Relaxed structures from a DFT study of N on O's site in amorphous In-Ga oxide (In:Ga = 3:1)

They can include metastable forms and reference structures, such as a clean host or a free molecule. Learned potentials proposed many of the starting structures, and made any amorphous part.

A periodic cell (Ga18In54NO107, charge +1), relaxed in r2SCAN:
180
Lattice="13.2593 0 0 0 13.2593 0 0 0 13.2593" pbc="T T T"
In 4.893 10.532 0.008
O 1.573 7.768 0.088
O 9.766 12.476 0.104
In 4.353 1.294 0.331
O 2.05 2.332 0.303
Ga 5.312 4.516 0.381
In 8.483 10.68 0.446
O 0.192 0.015 0.514
In 3.443 7.064 0.475
O 0.237 4.775 0.741
O 5.32 6.268 0.849
O 11.463 6.829 0.781
In 11.605 11.513 0.815
Ga 1.937 4.045 0.923
O 7.192 4.152 0.91
O 10.321 9.773 1.019
Ga 1.527 11.973 1.021
In 6.771 7.629 1.087
O 10.12 4.527 1.168
O 8.714 6.794 1.2
O 3.11 13.144 1.24
O 4.769 3.085 1.441
O 0.155 10.655 1.439
O 5.981 0.558 1.53
O 11.712 2.154 1.541
O 8.67 1.192 1.846
O 4.59 10.702 2.001
In 6.912 2.363 2.115
Ga 8.424 5.072 2.054
In 10.461 8.088 2.2
In 12.078 5.182 2.271
O 7.846 11.288 2.33
In 12.91 0.702 2.461
O 3.19 7.466 2.541
O 2.571 4.617 2.563
O 6.028 8.44 2.844
In 5.911 12.118 2.786
O 11.243 12.554 2.756
In 10.17 2.539 2.853
Ga 2.851 0.222 3.029
O 1.264 12.487 2.95
In 8.997 12.794 3.146
O 8.429 3.607 3.229
O 0.274 6.439 3.233
In 3.963 9.21 3.32
Ga 2.078 6.225 3.354
In 4.03 3.345 3.531
O 10.762 6.43 3.507
O 2.533 1.901 3.605
O 11.677 9.131 3.647
In 0.122 10.526 3.552
O 7.682 5.999 3.726
O 11.611 3.82 3.773
O 6.061 2.491 3.979
O 4.29 12.896 4.005
Ga 7.029 7.78 4.186
O 1.947 9.619 4.155
O 8.813 8.342 4.27
O 9.906 1.123 4.421
O 5.06 4.961 4.352
O 7.059 12.873 4.402
O 12.657 1.172 4.468
In 6.942 4.216 4.938
In 12.421 7.008 4.901
In 10.183 9.806 4.898
Ga 11.342 13.041 4.89
O 9.624 11.795 4.969
Ga 12.6 2.975 5.058
O 2.559 6.244 5.137
In 9.348 6.202 5.091
O 4.63 10.156 5.05
O 12.569 11.62 5.155
O 1.115 3.32 5.308
In 5.837 1.056 5.504
Ga 4.395 6.188 5.525
In 3.489 11.836 5.637
Ga 2.312 1.947 5.658
O 4.142 2.34 5.735
N 5.942 7.433 5.735
O 2.069 0.159 5.925
O 8.812 4.227 5.937
Ga 1.694 9.068 5.923
O 13.186 8.601 5.964
In 9.451 2.138 6.17
O 12.959 5.42 6.212
In 7.802 11.993 6.196
O 10.768 6.96 6.367
O 11.426 2.962 6.5
O 7.003 6.611 6.457
O 7.695 0.832 6.713
In 1.631 4.85 6.719
O 1.917 10.834 6.7
O 5.13 12.694 6.718
O 11.306 0.118 6.791
O 7.258 10.063 6.803
In 0.417 12.512 6.788
O 6.435 3.32 6.885
In 5.249 9.301 6.87
O 10.335 9.848 6.921
O 3.091 8.413 6.974
O 4.018 5.359 7.149
O 2.36 2.892 7.53
In 11.417 5.018 7.535
In 4.485 3.364 7.629
In 11.839 8.592 7.765
In 10.873 11.695 8.024
O 8.763 11.949 8.218
In 11.699 1.683 8.342
O 9.512 2.091 8.293
In 7.924 3.784 8.291
Ga 6.992 6.933 8.319
O 12.898 11.289 8.302
In 8.603 9.745 8.422
O 4.369 10.555 8.432
O 0.347 0.73 8.468
O 9.552 5.005 8.505
In 3.422 6.928 8.499
O 5.418 7.899 8.537
Ga 4.662 12.399 8.464
O 1.669 5.788 8.59
O 0.501 8.7 8.572
In 2.168 10.004 8.649
In 8.074 0.686 8.917
O 12.212 3.617 8.962
O 11.71 6.72 9.033
O 8.465 7.721 9.13
O 3.06 12.975 9.104
In 2.143 1.625 9.237
O 6.745 5.335 9.173
O 10.66 9.761 9.359
O 5.988 13.252 9.499
O 4.245 2.618 9.579
In 0.43 7.048 9.732
O 11.203 13.136 9.715
O 7.179 2.495 9.858
O 2.896 8.486 10.024
O 7.002 9.912 9.97
In 9.946 6.121 10.148
In 13.184 12.309 10.145
O 4.071 5.902 10.224
In 4.952 8.973 10.427
O 1.545 10.867 10.463
Ga 5.495 1.644 10.592
O 1.586 3.001 10.7
Ga 5.826 5.758 10.719
In 12.936 3.949 10.805
In 6.733 11.747 10.872
O 8.312 13.141 10.887
In 2.823 4.548 10.996
O 1.25 0.318 11.18
O 0.886 5.641 11.237
O 6.271 7.435 11.242
O 4.738 11.012 11.21
In 2.978 12.315 11.201
In 8.04 8.528 11.284
In 11.205 9.323 11.348
In 10.141 12.271 11.29
O 13.027 8.29 11.465
O 4.135 0.735 11.631
O 8.671 5.327 11.739
O 9.94 7.593 11.721
O 9.235 10.309 11.65
O 5.722 4.329 11.837
O 11.978 11.292 11.846
In 7.703 3.461 11.86
O 11.334 5.009 11.866
In 1.846 9.28 11.935
O 12.502 2.253 11.95
O 6.382 1.782 12.336
O 9.213 2.169 12.412
Ga 0.77 1.425 12.582
O 4.055 8.73 12.565
In 13.196 6.61 12.886
In 10.947 3.021 13.05
Ga 9.991 6.013 13.014
O 2.517 11.068 12.977
O 6.79 11.905 12.953
In 7.965 0.529 13.121
O 3.216 4.951 13.07
O 7.035 9.227 13.14

A periodic cell (Ga18In54NO107, charge +1), relaxed in HSE06:
180
Lattice="13.2593 0 0 0 13.2593 0 0 0 13.2593" pbc="T T T"
In 4.875 10.536 0
O 1.587 7.78 0.051
O 9.76 12.462 0.081
In 4.363 1.306 0.332
O 2.064 2.373 0.272
Ga 5.353 4.54 0.396
In 8.473 10.678 0.438
O 0.206 0.046 0.511
In 3.455 7.094 0.479
O 0.255 4.813 0.761
O 5.336 6.301 0.827
O 11.478 6.834 0.764
In 11.578 11.482 0.805
Ga 1.949 4.07 0.928
O 7.199 4.15 0.934
O 10.296 9.773 1.032
Ga 1.522 12.002 1.012
In 6.796 7.64 1.14
O 10.138 4.545 1.165
O 8.723 6.791 1.218
O 3.11 13.172 1.24
O 4.776 3.104 1.426
O 0.14 10.692 1.441
O 5.968 0.579 1.542
O 11.682 2.146 1.541
O 8.664 1.176 1.85
O 4.625 10.683 1.993
In 6.93 2.36 2.121
Ga 8.444 5.068 2.055
In 10.525 8.092 2.178
In 12.085 5.186 2.27
O 7.841 11.31 2.31
In 12.867 0.677 2.44
O 3.181 7.483 2.538
O 2.592 4.622 2.568
O 11.22 12.544 2.73
In 5.914 12.13 2.766
In 10.179 2.527 2.876
O 6.031 8.422 2.883
O 1.26 12.513 2.933
Ga 2.851 0.231 3.029
In 9 12.786 3.143
O 8.45 3.601 3.219
O 0.286 6.419 3.255
In 3.958 9.22 3.322
Ga 2.093 6.222 3.36
In 4.063 3.355 3.512
O 10.791 6.458 3.505
In 0.118 10.543 3.542
O 2.6 1.91 3.63
O 11.659 9.182 3.625
O 7.689 5.989 3.743
O 11.626 3.822 3.762
O 6.08 2.488 3.983
O 4.278 12.859 3.992
O 1.924 9.621 4.147
Ga 7.019 7.76 4.231
O 9.89 1.115 4.437
O 12.622 1.177 4.429
O 5.073 4.942 4.381
O 8.792 8.319 4.364
O 7.051 12.845 4.403
In 6.957 4.209 4.948
In 12.449 6.948 4.93
In 10.174 9.792 4.895
Ga 11.34 13.041 4.899
O 9.625 11.781 4.958
Ga 12.605 2.968 5.053
O 2.573 6.223 5.14
In 9.368 6.206 5.07
O 4.575 10.134 5.071
O 12.591 11.642 5.137
O 1.116 3.295 5.323
In 5.831 1.017 5.482
Ga 4.398 6.167 5.548
In 3.475 11.837 5.641
Ga 2.344 1.947 5.663
O 4.181 2.306 5.772
N 5.924 7.419 5.767
O 2.059 0.161 5.915
O 8.838 4.234 5.903
Ga 1.678 9.08 5.916
O 13.183 8.559 5.963
In 9.434 2.16 6.166
O 12.962 5.374 6.238
In 7.824 11.994 6.191
O 10.787 6.915 6.364
O 11.423 2.94 6.491
O 6.962 6.629 6.486
O 7.676 0.826 6.705
In 1.638 4.831 6.731
O 1.906 10.837 6.702
O 5.095 12.69 6.718
O 11.344 0.086 6.797
O 7.235 10.093 6.824
In 0.416 12.523 6.79
O 6.462 3.376 6.902
In 5.232 9.303 6.872
O 10.346 9.836 6.911
O 3.051 8.42 6.996
O 4.002 5.347 7.167
O 2.381 2.902 7.522
In 11.406 4.987 7.544
In 4.509 3.357 7.627
In 11.815 8.553 7.743
In 10.896 11.671 8.033
O 8.793 11.95 8.193
In 11.698 1.664 8.324
O 9.509 2.067 8.27
In 7.917 3.787 8.324
Ga 6.969 6.946 8.339
O 12.919 11.319 8.315
In 8.592 9.757 8.419
O 4.353 10.552 8.438
O 0.355 0.751 8.468
O 9.55 4.982 8.519
In 3.406 6.929 8.501
O 5.392 7.908 8.535
Ga 4.654 12.395 8.465
O 1.644 5.826 8.573
O 0.45 8.716 8.587
In 2.141 9.989 8.644
In 8.079 0.673 8.904
O 12.177 3.591 8.969
O 11.684 6.707 9.029
O 8.45 7.739 9.123
O 3.069 12.992 9.12
In 2.159 1.642 9.222
O 6.756 5.351 9.199
O 10.647 9.763 9.342
O 4.279 2.551 9.532
O 6 13.23 9.496
In 0.394 7.054 9.721
O 11.214 13.117 9.722
O 7.2 2.482 9.859
O 2.891 8.493 10.025
O 7.009 9.929 9.978
In 9.922 6.117 10.144
In 13.194 12.325 10.148
O 4.056 5.867 10.202
In 4.943 9 10.403
O 1.555 10.874 10.46
Ga 5.505 1.618 10.584
O 1.591 3.038 10.653
Ga 5.804 5.767 10.724
In 12.916 3.937 10.794
In 6.731 11.753 10.88
O 8.325 13.123 10.866
In 2.761 4.608 11.032
O 1.251 0.327 11.185
O 0.837 5.645 11.221
O 6.25 7.459 11.194
O 4.74 11.018 11.216
In 2.978 12.329 11.196
In 8.025 8.53 11.287
In 11.199 9.31 11.313
In 10.139 12.242 11.277
O 13.011 8.283 11.461
O 4.157 0.721 11.649
O 8.677 5.311 11.739
O 9.925 7.585 11.703
O 9.242 10.289 11.652
In 7.703 3.454 11.849
O 11.964 11.271 11.844
O 5.745 4.351 11.857
O 11.322 4.984 11.868
In 1.859 9.295 11.922
O 12.518 2.282 11.979
O 6.402 1.773 12.323
O 9.208 2.181 12.429
Ga 0.782 1.441 12.585
O 4.049 8.748 12.562
In 13.21 6.625 12.885
O 6.797 11.908 12.949
Ga 9.999 6.003 13.005
O 2.512 11.087 12.974
In 7.987 0.53 13.11
In 10.941 3.024 13.055
O 3.196 5.004 13.072
O 7.055 9.202 13.154

A periodic cell (Ga18In54NO107, net moment 1 μB), relaxed in r2SCAN:
180
Lattice="13.2593 0 0 0 13.2593 0 0 0 13.2593" pbc="T T T"
In 4.914 10.485 0.022
O 1.573 7.752 0.119
O 9.757 12.46 0.123
In 4.356 1.309 0.319
O 2.054 2.346 0.298
Ga 5.348 4.537 0.362
O 0.199 0.011 0.523
In 3.457 7.07 0.507
In 8.462 10.666 0.468
O 0.226 4.776 0.767
O 11.441 6.837 0.828
In 11.575 11.468 0.845
Ga 1.935 4.061 0.915
O 7.205 4.154 0.914
O 5.339 6.282 0.863
Ga 1.522 11.962 1.031
O 10.275 9.757 1.094
O 10.117 4.519 1.194
O 8.72 6.782 1.214
In 6.793 7.637 1.173
O 3.107 13.156 1.219
O 4.771 3.106 1.42
O 5.981 0.569 1.519
O 11.688 2.112 1.534
O 0.141 10.646 1.456
O 8.661 1.187 1.85
O 4.589 10.69 2.014
In 6.909 2.372 2.121
Ga 8.421 5.071 2.095
In 12.043 5.195 2.297
In 10.376 8.054 2.281
O 7.811 11.31 2.335
In 12.898 0.683 2.466
O 2.562 4.647 2.552
O 3.207 7.47 2.577
In 5.881 12.134 2.803
O 11.236 12.532 2.768
In 10.162 2.53 2.855
O 6.106 8.477 2.897
O 1.274 12.482 2.949
Ga 2.839 0.255 2.999
O 8.424 3.587 3.242
O 0.227 6.48 3.217
In 8.979 12.791 3.153
Ga 2.027 6.249 3.332
In 4.049 9.183 3.388
In 4.021 3.351 3.513
O 2.499 1.93 3.576
O 10.71 6.39 3.595
In 0.117 10.49 3.563
O 7.663 5.976 3.726
O 11.66 9.104 3.68
O 11.626 3.781 3.76
O 6.049 2.509 3.979
O 4.28 12.976 3.993
O 8.793 8.349 4.23
O 1.951 9.601 4.157
O 5.035 4.957 4.349
Ga 6.995 7.708 4.327
O 9.916 1.097 4.416
O 7.045 12.895 4.416
O 12.658 1.147 4.474
In 12.398 7.023 4.917
In 10.146 9.786 4.915
Ga 11.339 13.009 4.884
In 6.939 4.242 4.95
O 4.615 10.309 5.045
O 9.611 11.785 4.973
Ga 12.594 2.951 5.062
O 2.441 6.236 5.129
O 12.574 11.602 5.156
O 1.099 3.334 5.302
In 9.296 6.227 5.25
Ga 4.275 6.198 5.441
N 5.452 7.681 5.45
In 5.845 1.101 5.529
Ga 2.293 1.972 5.643
In 3.45 11.924 5.626
O 4.113 2.358 5.717
O 2.02 0.197 5.924
Ga 1.669 9.109 5.924
O 8.813 4.112 5.97
O 13.178 8.61 5.99
In 9.482 2.083 6.183
O 12.933 5.411 6.211
In 7.79 11.993 6.198
O 7.508 6.604 6.39
O 10.809 7.01 6.427
O 11.45 2.933 6.522
O 7.7 0.823 6.732
In 1.601 4.855 6.728
O 1.904 10.877 6.709
O 5.091 12.749 6.735
O 11.312 0.096 6.795
In 5.2 9.347 6.844
O 7.236 10.068 6.795
In 0.391 12.52 6.799
O 6.396 3.294 6.867
O 10.313 9.855 6.937
O 3.012 8.479 7.043
O 3.97 5.365 7.089
O 2.336 2.901 7.537
In 4.454 3.384 7.615
In 11.443 5 7.573
In 11.809 8.565 7.774
In 10.867 11.683 8.048
Ga 7.105 6.917 8.144
In 7.936 3.786 8.225
O 8.755 11.943 8.229
O 9.538 2.059 8.309
O 12.896 11.296 8.321
In 11.706 1.672 8.368
O 5.485 7.869 8.432
In 8.584 9.741 8.42
O 0.347 0.726 8.492
O 9.59 4.96 8.531
In 3.448 6.93 8.461
O 4.383 10.554 8.467
Ga 4.652 12.406 8.475
O 1.667 5.813 8.592
O 0.444 8.725 8.63
In 2.143 9.988 8.647
In 8.082 0.684 8.932
O 12.251 3.601 8.981
O 6.788 5.362 9.096
O 11.713 6.696 9.08
O 3.051 12.97 9.122
In 2.145 1.629 9.248
O 8.482 7.727 9.159
O 10.651 9.764 9.372
O 5.991 13.249 9.506
O 4.248 2.598 9.553
O 11.205 13.119 9.742
O 7.187 2.506 9.832
In 0.436 7.054 9.755
O 2.916 8.467 10.012
O 7.005 9.925 9.972
O 4.103 5.844 10.133
In 9.911 6.148 10.137
In 13.189 12.296 10.167
In 4.97 8.991 10.348
O 1.554 10.851 10.477
Ga 5.499 1.646 10.575
Ga 5.861 5.772 10.637
O 1.6 3.016 10.705
In 12.944 3.955 10.832
In 6.724 11.753 10.886
O 8.314 13.137 10.902
In 2.821 4.58 10.996
O 1.254 0.312 11.196
O 6.241 7.452 11.201
O 4.74 11 11.23
In 2.982 12.304 11.221
O 0.89 5.65 11.262
In 8.022 8.519 11.292
In 11.205 9.307 11.348
In 10.136 12.252 11.313
O 13.027 8.283 11.502
O 4.138 0.735 11.624
O 8.684 5.326 11.739
O 9.936 7.59 11.741
O 9.23 10.291 11.678
In 7.713 3.461 11.833
O 5.757 4.373 11.812
O 11.352 4.999 11.919
O 11.971 11.272 11.872
O 12.509 2.25 11.962
In 1.869 9.261 11.955
O 6.383 1.792 12.316
O 9.212 2.168 12.418
Ga 0.772 1.419 12.598
O 4.031 8.718 12.564
In 13.18 6.612 12.923
Ga 9.994 6.013 13.03
O 2.506 11.059 12.991
O 6.79 11.901 12.961
In 7.958 0.529 13.132
In 10.948 3.024 13.06
O 3.223 4.968 13.062
O 7.015 9.206 13.157

A periodic cell (Ga18In54NO107, net moment 1 μB), relaxed in HSE06:
180
Lattice="13.2593 0 0 0 13.2593 0 0 0 13.2593" pbc="T T T"
In 4.953 10.448 0.014
O 1.571 7.751 0.082
O 9.76 12.448 0.103
In 4.351 1.322 0.321
O 2.062 2.378 0.274
Ga 5.398 4.564 0.363
O 0.211 0.035 0.524
In 3.454 7.085 0.512
In 8.458 10.668 0.467
O 0.24 4.811 0.794
O 5.347 6.312 0.843
O 11.437 6.845 0.827
In 11.547 11.426 0.842
Ga 1.943 4.085 0.905
O 7.212 4.155 0.944
Ga 1.516 11.986 1.03
O 10.243 9.752 1.123
O 10.124 4.529 1.209
O 8.716 6.778 1.23
In 6.807 7.642 1.243
O 3.104 13.185 1.228
O 4.775 3.129 1.388
O 5.961 0.593 1.521
O 11.656 2.095 1.537
O 0.123 10.679 1.469
O 8.652 1.171 1.85
O 4.634 10.666 1.999
In 6.921 2.367 2.117
Ga 8.44 5.065 2.106
In 12.042 5.202 2.301
In 10.385 8.046 2.29
O 7.805 11.336 2.314
In 12.853 0.651 2.446
O 2.58 4.656 2.541
O 3.19 7.486 2.573
In 5.881 12.151 2.771
O 11.209 12.517 2.751
In 10.166 2.519 2.873
O 1.269 12.508 2.939
Ga 2.834 0.267 3.007
O 6.102 8.438 2.964
In 8.983 12.784 3.15
O 8.432 3.568 3.24
O 0.231 6.461 3.243
Ga 2.031 6.244 3.336
In 4.049 9.186 3.381
In 4.047 3.369 3.474
O 2.568 1.944 3.61
O 10.728 6.397 3.606
In 0.107 10.489 3.559
O 11.641 3.774 3.748
O 11.649 9.127 3.673
O 7.677 5.955 3.752
O 6.046 2.496 3.969
O 4.272 12.942 3.984
O 8.799 8.344 4.234
O 1.927 9.604 4.155
O 9.901 1.09 4.431
O 12.627 1.143 4.438
O 5.041 4.934 4.374
Ga 7.008 7.677 4.402
O 7.035 12.864 4.411
In 6.949 4.212 4.942
In 12.415 6.984 4.942
In 10.142 9.777 4.913
Ga 11.337 13.004 4.892
O 9.611 11.774 4.964
Ga 12.596 2.933 5.054
O 2.444 6.199 5.128
O 4.552 10.28 5.061
O 12.591 11.614 5.14
O 1.095 3.305 5.328
In 9.312 6.219 5.251
In 5.819 1.042 5.487
Ga 4.265 6.167 5.461
N 5.422 7.667 5.476
In 3.43 11.919 5.626
Ga 2.325 1.972 5.658
O 4.153 2.308 5.774
O 2.01 0.196 5.913
O 8.824 4.124 5.95
Ga 1.657 9.12 5.921
O 13.177 8.581 5.994
In 9.464 2.107 6.175
O 12.937 5.388 6.246
In 7.81 12.001 6.19
O 7.553 6.702 6.377
O 10.823 6.982 6.426
O 11.447 2.915 6.512
O 7.667 0.83 6.717
In 1.602 4.836 6.747
O 1.898 10.877 6.722
O 5.058 12.726 6.734
O 11.355 0.064 6.801
In 5.183 9.357 6.841
O 7.218 10.1 6.809
In 0.39 12.526 6.802
O 6.414 3.388 6.882
O 10.322 9.848 6.93
O 3.949 5.353 7.108
O 2.979 8.481 7.06
O 2.354 2.908 7.538
In 4.475 3.376 7.618
In 11.443 4.974 7.589
In 11.792 8.539 7.754
Ga 7.103 6.946 8.129
In 10.891 11.665 8.059
In 7.931 3.799 8.242
O 8.784 11.955 8.195
In 11.71 1.655 8.348
O 9.541 2.032 8.28
O 12.919 11.316 8.336
O 5.475 7.877 8.409
In 8.579 9.766 8.414
O 0.357 0.74 8.492
O 9.59 4.946 8.532
In 3.433 6.933 8.462
O 4.382 10.546 8.482
Ga 4.645 12.401 8.478
O 1.646 5.843 8.59
O 0.4 8.728 8.644
In 2.107 9.97 8.65
In 8.085 0.678 8.912
O 12.219 3.576 8.993
O 6.82 5.405 9.107
O 11.679 6.693 9.08
O 3.063 12.979 9.147
In 2.159 1.638 9.242
O 8.471 7.758 9.152
O 10.636 9.777 9.362
O 4.278 2.54 9.516
O 6.002 13.235 9.501
O 7.209 2.504 9.817
In 0.391 7.053 9.751
O 11.221 13.098 9.751
O 2.928 8.474 10.007
O 7.021 9.956 9.974
O 4.101 5.807 10.102
In 9.85 6.186 10.102
In 13.203 12.305 10.173
In 4.971 9.037 10.286
O 1.566 10.848 10.479
Ga 5.508 1.624 10.57
Ga 5.851 5.801 10.627
O 1.606 3.05 10.663
In 12.924 3.938 10.83
In 6.726 11.771 10.892
O 8.335 13.125 10.874
In 2.762 4.645 11.006
O 1.26 0.315 11.201
O 0.841 5.65 11.248
O 6.217 7.498 11.154
O 4.753 10.998 11.246
In 2.986 12.307 11.232
In 8.001 8.538 11.303
In 11.197 9.293 11.32
In 10.139 12.225 11.304
O 13.001 8.268 11.497
O 4.165 0.716 11.644
O 8.715 5.305 11.722
O 9.912 7.587 11.723
O 9.232 10.272 11.691
In 7.727 3.455 11.8
O 5.806 4.416 11.819
O 11.957 11.245 11.875
O 12.523 2.264 11.987
O 11.372 4.967 11.971
In 1.89 9.273 11.959
O 6.412 1.792 12.292
O 9.216 2.185 12.431
Ga 0.782 1.425 12.603
O 4.009 8.729 12.582
In 13.172 6.617 12.924
O 3.2 5.013 13.047
Ga 10.006 6.001 13.019
O 2.487 11.08 12.991
O 6.816 11.91 12.953
In 7.988 0.537 13.115
In 10.95 3.028 13.072
O 7.011 9.192 13.193

A periodic cell (Ga18In54NO107, charge -1), relaxed in r2SCAN:
180
Lattice="13.2593 0 0 0 13.2593 0 0 0 13.2593" pbc="T T T"
O 1.575 7.73 0.094
In 4.883 10.46 0.07
O 9.76 12.447 0.14
In 4.395 1.285 0.328
O 2.043 2.337 0.309
Ga 5.345 4.523 0.356
In 3.461 7.073 0.532
In 8.449 10.653 0.49
O 0.204 13.251 0.534
O 0.227 4.767 0.766
O 11.445 6.832 0.827
Ga 1.939 4.053 0.919
O 7.209 4.135 0.911
O 5.346 6.266 0.854
In 11.572 11.454 0.867
In 6.829 7.605 1.106
O 10.264 9.748 1.117
Ga 1.53 11.944 1.051
O 10.13 4.497 1.199
O 8.747 6.748 1.193
O 3.12 13.145 1.215
O 4.774 3.094 1.421
O 5.998 0.545 1.546
O 11.7 2.095 1.535
O 0.14 10.639 1.481
O 8.671 1.188 1.852
In 6.911 2.361 2.139
Ga 8.423 5.055 2.101
O 4.59 10.629 2.072
In 12.049 5.191 2.298
In 10.37 8.039 2.292
O 7.803 11.317 2.35
In 12.908 0.671 2.476
O 2.562 4.657 2.546
O 3.19 7.487 2.565
O 6.287 8.517 2.805
O 11.232 12.534 2.777
In 10.171 2.521 2.853
In 5.846 12.092 2.871
Ga 2.84 0.29 2.985
O 1.29 12.488 2.956
O 8.435 3.574 3.247
O 0.223 6.484 3.215
In 8.964 12.796 3.163
Ga 2.03 6.268 3.328
In 4.014 3.369 3.526
O 2.461 1.96 3.554
O 10.712 6.377 3.596
In 4.232 9.052 3.551
In 0.146 10.46 3.585
O 7.658 5.96 3.713
O 11.658 9.093 3.693
O 11.629 3.773 3.757
O 6.052 2.532 3.988
O 4.287 13.087 4
O 1.98 9.603 4.191
Ga 6.925 7.677 4.342
O 8.788 8.312 4.268
O 9.917 1.092 4.421
O 5.029 4.97 4.362
O 7.046 12.918 4.427
O 12.651 1.14 4.481
In 12.399 7.026 4.92
In 10.121 9.772 4.914
Ga 11.336 12.992 4.881
In 6.931 4.269 4.963
O 4.72 10.527 5.03
O 9.609 11.779 4.975
Ga 12.581 2.94 5.066
O 2.417 6.209 5.128
In 9.284 6.261 5.244
N 5.211 7.84 5.18
O 12.584 11.598 5.153
O 1.075 3.343 5.307
Ga 4.274 6.263 5.417
In 5.838 1.138 5.54
Ga 2.277 1.994 5.63
In 3.441 11.991 5.624
O 4.085 2.408 5.689
O 1.994 0.229 5.932
Ga 1.66 9.132 5.937
O 8.798 4.098 5.989
O 13.171 8.613 6.004
In 9.47 2.078 6.184
O 12.923 5.416 6.217
In 7.778 11.994 6.194
O 7.495 6.598 6.346
O 10.809 7.01 6.433
O 11.44 2.927 6.526
O 7.704 0.819 6.744
In 1.603 4.875 6.711
In 5.184 9.332 6.742
O 1.905 10.907 6.725
O 11.324 0.084 6.798
O 7.239 10.065 6.779
In 0.381 12.522 6.807
O 5.047 12.854 6.77
O 6.379 3.267 6.867
O 10.316 9.858 6.936
O 3.984 5.395 7.072
O 2.985 8.508 7.071
O 2.329 2.917 7.541
In 4.437 3.412 7.605
In 11.434 4.996 7.57
In 11.807 8.563 7.775
Ga 7.094 6.915 8.097
In 10.863 11.678 8.058
In 7.929 3.775 8.217
O 8.754 11.94 8.226
O 9.541 2.045 8.316
O 12.891 11.297 8.335
In 11.703 1.666 8.372
In 3.457 6.937 8.45
O 5.489 7.883 8.38
In 8.577 9.737 8.4
O 0.346 0.726 8.507
O 9.588 4.941 8.538
O 4.41 10.55 8.455
Ga 4.652 12.403 8.486
O 1.669 5.826 8.581
In 2.153 9.993 8.649
O 0.435 8.738 8.65
In 8.082 0.673 8.94
O 12.245 3.597 8.982
O 6.783 5.363 9.067
O 11.707 6.691 9.08
O 8.473 7.721 9.13
O 3.048 12.959 9.144
In 2.155 1.627 9.243
O 10.643 9.755 9.372
O 4.254 2.586 9.538
O 5.993 13.24 9.526
In 0.431 7.05 9.749
O 7.19 2.502 9.836
O 11.204 13.112 9.755
O 2.936 8.468 10.01
O 7.018 9.94 9.964
O 4.108 5.823 10.11
In 9.895 6.155 10.123
In 13.192 12.29 10.179
In 4.99 9.016 10.3
O 1.562 10.841 10.488
Ga 5.499 1.642 10.572
Ga 5.864 5.769 10.617
O 1.606 3.012 10.7
In 12.946 3.94 10.831
In 6.72 11.75 10.912
O 8.319 13.129 10.911
In 2.818 4.585 10.998
O 1.256 0.3 11.211
O 6.243 7.456 11.161
In 2.986 12.298 11.239
O 0.887 5.64 11.251
In 8.029 8.527 11.271
In 11.209 9.303 11.345
O 4.743 10.99 11.261
In 10.139 12.244 11.33
O 13.02 8.269 11.498
O 4.139 0.737 11.629
O 8.693 5.313 11.732
O 9.935 7.583 11.73
O 9.245 10.287 11.69
In 7.72 3.45 11.84
O 5.77 4.375 11.803
O 11.363 4.985 11.93
In 1.894 9.242 11.948
O 11.977 11.264 11.885
O 12.511 2.234 11.962
O 6.386 1.782 12.32
O 9.219 2.154 12.421
Ga 0.77 1.403 12.614
O 4.035 8.701 12.568
In 13.177 6.599 12.916
Ga 10.003 5.999 13.026
O 2.51 11.044 13.006
O 6.799 11.9 12.978
In 10.955 3.012 13.066
O 3.228 4.957 13.06
O 7.031 9.199 13.111
In 7.959 0.517 13.151
